Relaxed structures: Fm-3m Pt(111) on P63/mmc Tc(10-11)

4 cells of Pt(111) on 2 of Tc(10-11), with [10-1] along [1-210]; the film is strained by +3.2% and −1.8% in the plane and −0.8% along its normal. The learned potential PET-MAD placed the film on the substrate, for up to three pairs of terminations. DFT then relaxed up to 6 Å on each side of the interface, with the rest of the substrate held and the rest of the film rigid, and the same atoms of each slab alone.

The interface (Pt24Tc24), relaxed in r2SCAN+rVV10:
48
Lattice="2.7333 0 0 0 9.9513 0 0 0 38.4" pbc="T T F"
Tc 2.729 4.821 7.245
Tc 1.363 9.796 7.245
Tc 1.374 2.564 7.511
Tc 0.008 7.54 7.511
Tc 0.001 1.049 9.258
Tc 1.368 6.025 9.258
Tc 0.001 3.724 9.527
Tc 1.368 8.7 9.527
Tc 1.368 2.187 11.328
Tc 0.002 7.163 11.328
Tc 1.367 4.85 11.687
Tc 0.001 9.826 11.687
Tc 0.002 3.305 13.401
Tc 1.365 8.284 13.4
Tc 1.363 0.994 13.749
Tc 0 5.967 13.751
Tc 1.364 4.407 15.483
Tc 2.732 9.379 15.484
Tc 0.003 2.107 15.836
Tc 1.36 7.084 15.836
Tc 1.353 0.596 17.544
Tc 0.009 5.573 17.544
Tc 1.396 3.298 17.872
Tc 2.698 8.272 17.876
Pt 2.716 1.757 19.639
Pt 1.378 6.731 19.643
Pt 0.036 4.38 19.949
Pt 1.314 9.358 19.952
Pt 0.803 2.945 22.126
Pt 0.637 7.92 22.143
Pt 2.25 0.511 22.172
Pt 1.92 5.494 22.183
Pt 0.762 1.392 24.422
Pt 2.105 3.871 24.405
Pt 0.67 6.367 24.43
Pt 2.06 8.853 24.41
Pt 2.082 2.275 26.643
Pt 0.715 4.762 26.643
Pt 2.082 7.25 26.643
Pt 0.715 9.738 26.643
Pt 2.085 0.634 28.869
Pt 0.718 3.122 28.869
Pt 2.085 5.61 28.869
Pt 0.718 8.098 28.869
Pt 0.721 1.477 31.137
Pt 2.088 3.965 31.137
Pt 0.721 6.452 31.137
Pt 2.088 8.94 31.137

The slab of P63/mmc Tc(10-11) alone (Tc24), relaxed in r2SCAN+rVV10:
24
Lattice="2.7333 0 0 0 9.9513 0 0 0 24" pbc="T T F"
Tc 2.729 4.821 6.683
Tc 1.363 9.796 6.683
Tc 1.374 2.564 6.949
Tc 0.008 7.54 6.949
Tc 0.001 1.049 8.697
Tc 1.368 6.025 8.697
Tc 0.001 3.724 8.965
Tc 1.368 8.7 8.965
Tc 1.368 2.187 10.766
Tc 0.002 7.163 10.766
Tc 1.367 4.85 11.125
Tc 0.001 9.826 11.125
Tc 0.001 3.305 12.86
Tc 1.369 8.28 12.86
Tc 1.367 1.018 13.168
Tc 0.003 5.993 13.168
Tc 1.367 4.409 14.996
Tc 0.002 9.385 14.996
Tc 0.002 2.122 15.263
Tc 1.368 7.097 15.263
Tc 1.369 0.623 16.959
Tc 0.001 5.599 16.959
Tc 1.373 3.239 17.235
Tc 2.73 8.214 17.235

The strained slab of Fm-3m Pt(111) alone (Pt24), relaxed in r2SCAN+rVV10:
24
Lattice="2.7333 0 0 0 9.9513 0 0 0 25.6" pbc="T T F"
Pt 2.072 2.061 7.236
Pt 0.705 4.548 7.236
Pt 2.072 7.037 7.236
Pt 0.705 9.525 7.236
Pt 2.073 0.482 9.497
Pt 0.706 2.97 9.497
Pt 2.073 5.457 9.497
Pt 0.707 7.946 9.497
Pt 0.707 1.368 11.706
Pt 2.074 3.856 11.706
Pt 0.707 6.344 11.706
Pt 2.074 8.832 11.706
Pt 2.074 2.24 13.914
Pt 0.708 4.728 13.914
Pt 2.074 7.216 13.914
Pt 0.708 9.704 13.914
Pt 2.077 0.6 16.14
Pt 0.711 3.088 16.14
Pt 2.077 5.576 16.14
Pt 0.711 8.063 16.14
Pt 0.714 1.443 18.407
Pt 2.08 3.931 18.407
Pt 0.714 6.418 18.407
Pt 2.08 8.906 18.407
